Relaxed structures: Im-3m Na(110) on Pm-3m LaPb3(111)

10 cells of Na(110) on 3 of LaPb3(111), with [1-13] along [10-1]; the film is strained by +1.9% and −0.2% in the plane and −0.6% along its normal. The learned potential PET-MAD placed the film on the substrate, for up to three pairs of terminations. DFT then relaxed up to 6 Å on each side of the interface, with the rest of the substrate held and the rest of the film rigid, and the same atoms of each slab alone.

The interface (La15Na40Pb45), relaxed in r2SCAN+rVV10:
100
Lattice="6.9593 0 0 -3.4797 18.0809 0 0 0 38.4" pbc="T T F"
Pb 1.751 1.024 7.639
Pb 5.195 1.016 7.644
Pb 3.472 4.003 7.642
Pb 1.715 7.043 7.644
Pb 5.231 7.051 7.639
Pb -0.008 10.03 7.642
Pb -1.765 13.07 7.644
Pb 1.751 13.078 7.639
Pb 3.472 16.057 7.642
La -0.015 4.022 7.925
La 3.465 10.049 7.925
La -0.015 16.076 7.925
Pb 3.475 0.081 10.51
Pb 1.798 2.978 10.513
Pb 5.147 2.982 10.515
Pb -0.005 6.108 10.51
Pb -1.681 9.005 10.513
Pb 1.667 9.009 10.515
Pb 3.475 12.134 10.51
Pb -1.813 15.036 10.515
Pb 1.798 15.032 10.513
La 6.949 0.003 10.666
La 3.469 6.03 10.666
La -0.011 12.057 10.666
Pb 0 2.009 13.382
La 3.48 2.009 13.382
Pb 1.74 5.022 13.382
Pb 5.22 5.022 13.382
La 0 8.036 13.382
Pb 3.48 8.036 13.382
Pb -1.74 11.049 13.382
Pb 1.74 11.049 13.382
Pb 0 14.063 13.382
La 3.48 14.063 13.382
Pb -1.74 17.076 13.382
Pb 1.74 17.076 13.382
Pb 1.776 1.014 16.199
Pb 5.178 1.014 16.214
La -0.007 3.998 16.193
Pb 3.479 3.952 16.197
Pb 1.715 7.038 16.218
Pb 5.262 7.039 16.211
Pb 0.005 9.984 16.199
La 3.483 10.023 16.159
Pb -1.767 13.067 16.246
Pb 1.787 13.072 16.207
La 0 16.03 16.162
Pb 3.481 16.003 16.188
La 3.519 5.985 18.836
La -3.471 18.057 18.81
La 0.099 12.036 18.853
Pb 1.685 8.91 19.116
Pb 3.52 11.83 19.134
Pb -0.06 17.858 19.052
Pb 5.311 2.913 19.232
Pb 1.815 3.002 19.187
Pb -0.038 5.82 19.211
Pb 5.154 9.06 19.16
Pb -1.793 14.983 19.229
Pb 1.705 15.086 19.227
Na 2.915 13.395 21.817
Na 4.036 0.898 21.888
Na -1.454 7.703 21.963
Na 2.36 9.797 22.037
Na -0.116 15.184 21.996
Na 0.661 2.4 22.064
Na 4.695 4.31 22.086
Na 1.543 6.065 22.056
Na -1.251 11.258 22.1
Na 3.622 16.654 22.12
Na 1.006 12.418 24.794
Na 2.728 3.377 24.92
Na 3.47 7.015 24.892
Na 0.303 8.797 24.917
Na -2.146 14.185 24.892
Na -1.402 17.857 24.878
Na 5.842 1.526 24.969
Na -0.383 5.162 24.975
Na 1.677 16.015 24.98
Na 4.094 10.585 25.063
Na 3.955 0.648 27.854
Na 0.823 2.456 27.854
Na 4.651 4.264 27.854
Na 1.519 6.072 27.854
Na 5.347 7.88 27.854
Na 2.215 9.688 27.854
Na -0.916 11.497 27.854
Na 2.911 13.305 27.854
Na -0.22 15.113 27.854
Na 3.607 16.921 27.854
Na 5.869 1.556 30.791
Na 2.737 3.364 30.791
Na -0.394 5.172 30.791
Na 3.433 6.98 30.791
Na 0.302 8.789 30.791
Na 4.129 10.597 30.791
Na 0.998 12.405 30.791
Na -2.134 14.213 30.791
Na 1.694 16.021 30.791
Na -1.438 17.829 30.791

The strained slab of Im-3m Na(110) alone (Na40), relaxed in r2SCAN+rVV10:
40
Lattice="6.9593 0 0 -3.4797 18.0809 0 0 0 22.4" pbc="T T F"
Na 3.984 0.621 6.838
Na 0.814 2.421 6.84
Na 4.643 4.251 6.838
Na 1.527 6.067 6.83
Na 5.343 7.851 6.821
Na 2.254 9.712 6.829
Na -0.95 11.47 6.844
Na 2.91 13.334 6.832
Na -0.221 15.105 6.83
Na 3.603 16.905 6.848
Na 5.872 1.537 9.731
Na 2.743 3.358 9.707
Na -0.389 5.159 9.713
Na 3.445 6.984 9.707
Na 0.305 8.786 9.697
Na 4.128 10.592 9.741
Na 1.01 12.405 9.689
Na -2.138 14.208 9.703
Na 1.686 16.023 9.72
Na -1.425 17.833 9.702
Na 3.962 0.647 12.642
Na 0.831 2.455 12.642
Na 4.658 4.264 12.642
Na 1.526 6.072 12.642
Na 5.354 7.88 12.642
Na 2.222 9.688 12.642
Na -0.909 11.496 12.642
Na 2.918 13.304 12.642
Na -0.213 15.112 12.642
Na 3.614 16.92 12.642
Na 5.876 1.556 15.579
Na 2.745 3.364 15.579
Na -0.387 5.172 15.579
Na 3.441 6.98 15.579
Na 0.309 8.788 15.579
Na 4.137 10.596 15.579
Na 1.005 12.404 15.579
Na -2.127 14.212 15.579
Na 1.701 16.02 15.579
Na -1.431 17.828 15.579
